Relaxed surfaces of HfGa2Zn (P42/mmc)

Miller indices refer to the conventional cell with roughly a = 4.0 Å, c = 8.1 Å. A slab's termination, or an adsorbate's site, needn't be the most stable one. Unless it was free, the lattice is the bulk crystal's, which may come from another functional.

A (112) slab (16 Ga, 8 Hf and 8 Zn atoms), relaxed in RPBE:
32
Lattice="5.7624 0 0 0 10.0761 0 0 0 22.0907" pbc="T T F"
Ga 4.295 0.909 7.228
Ga 0.072 3.463 7.237
Ga 4.348 5.947 7.228
Ga 2.809 8.501 7.237
Zn 1.467 0.907 7.279
Zn 1.414 5.945 7.279
Hf 2.927 3.436 7.628
Hf 5.717 8.474 7.628
Ga 2.906 1.756 9.842
Ga 1.421 4.305 9.83
Zn 4.381 4.334 9.828
Ga 5.737 6.794 9.842
Ga 1.46 9.343 9.83
Zn 4.263 9.372 9.828
Hf 0.005 1.772 9.878
Hf 2.876 6.81 9.878
Ga 0.025 0.176 12.249
Hf 2.887 0.161 12.213
Ga 2.856 5.214 12.249
Hf 5.757 5.199 12.213
Zn 1.382 2.636 12.263
Ga 4.341 2.666 12.261
Zn 1.5 7.674 12.263
Ga 4.302 7.704 12.261
Hf 2.836 3.534 14.463
Hf 0.045 8.572 14.463
Zn 4.348 1.025 14.812
Zn 4.296 6.063 14.812
Ga 1.414 1.023 14.862
Ga 5.691 3.507 14.853
Ga 1.467 6.061 14.862
Ga 2.953 8.545 14.853

A (112) slab with H added as an adsorbate (32 Ga, 1 H, 16 Hf and 16 Zn atoms), relaxed in RPBE with the first 32 atoms held:
65
Lattice="-11.5249 0 0 -5.7624 -10.0761 0 0 0 22.0907" pbc="T T F"
Zn -15.82 -9.169 6.029
Ga -12.992 -9.167 5.978
Zn -10.058 -9.169 6.029
Ga -7.23 -9.167 5.978
Ga -11.453 -6.613 5.987
Ga -5.691 -6.613 5.987
Ga -12.939 -4.129 5.978
Zn -10.111 -4.131 6.029
Ga -7.177 -4.129 5.978
Zn -4.348 -4.131 6.029
Ga -8.716 -1.575 5.987
Ga -2.953 -1.575 5.987
Hf -14.361 -6.64 6.378
Hf -8.598 -6.64 6.378
Hf -11.57 -1.602 6.378
Hf -5.808 -1.602 6.378
Ga -14.381 -8.32 8.592
Hf -11.519 -8.304 8.628
Ga -8.618 -8.32 8.592
Hf -5.757 -8.304 8.628
Ga -10.104 -5.772 8.58
Ga -4.341 -5.772 8.58
Zn -12.907 -5.742 8.578
Zn -7.144 -5.742 8.578
Ga -11.55 -3.282 8.592
Hf -8.649 -3.266 8.628
Ga -5.788 -3.282 8.592
Hf -2.887 -3.266 8.628
Ga -10.065 -0.733 8.58
Zn -7.262 -0.704 8.578
Ga -4.302 -0.733 8.58
Zn -1.5 -0.704 8.578
Hf -14.4 -9.924 10.959
Ga -11.503 -9.885 11.002
Hf -8.637 -9.912 10.968
Ga -5.734 -9.892 10.995
Ga -12.963 -7.406 11.007
Zn -10.148 -7.439 11.007
Ga -7.176 -7.412 11.012
Zn -4.364 -7.435 11.006
Hf -11.533 -4.882 10.962
Ga -8.666 -4.865 10.99
Hf -5.756 -4.886 10.963
Ga -2.899 -4.839 10.999
Zn -10.034 -2.405 11.012
Ga -7.221 -2.382 11.009
Zn -4.28 -2.38 10.992
Ga -1.465 -2.367 10.999
Hf -14.461 -6.49 13.226
Hf -8.695 -6.54 13.199
Hf -11.486 -1.492 13.207
Hf -5.732 -1.482 13.216
Zn -7.193 -9.055 13.572
Ga -15.881 -9.029 13.61
Zn -12.962 -9.023 13.564
Ga -10.111 -9.048 13.625
Ga -11.582 -6.593 13.574
Ga -5.861 -6.573 13.607
Zn -12.829 -3.989 13.568
Ga -10.052 -4.001 13.617
Zn -7.305 -3.999 13.593
Ga -4.526 -3.976 13.579
Ga -8.584 -1.5 13.61
Ga -2.813 -1.549 13.587
H -2.879 -4.754 14.262
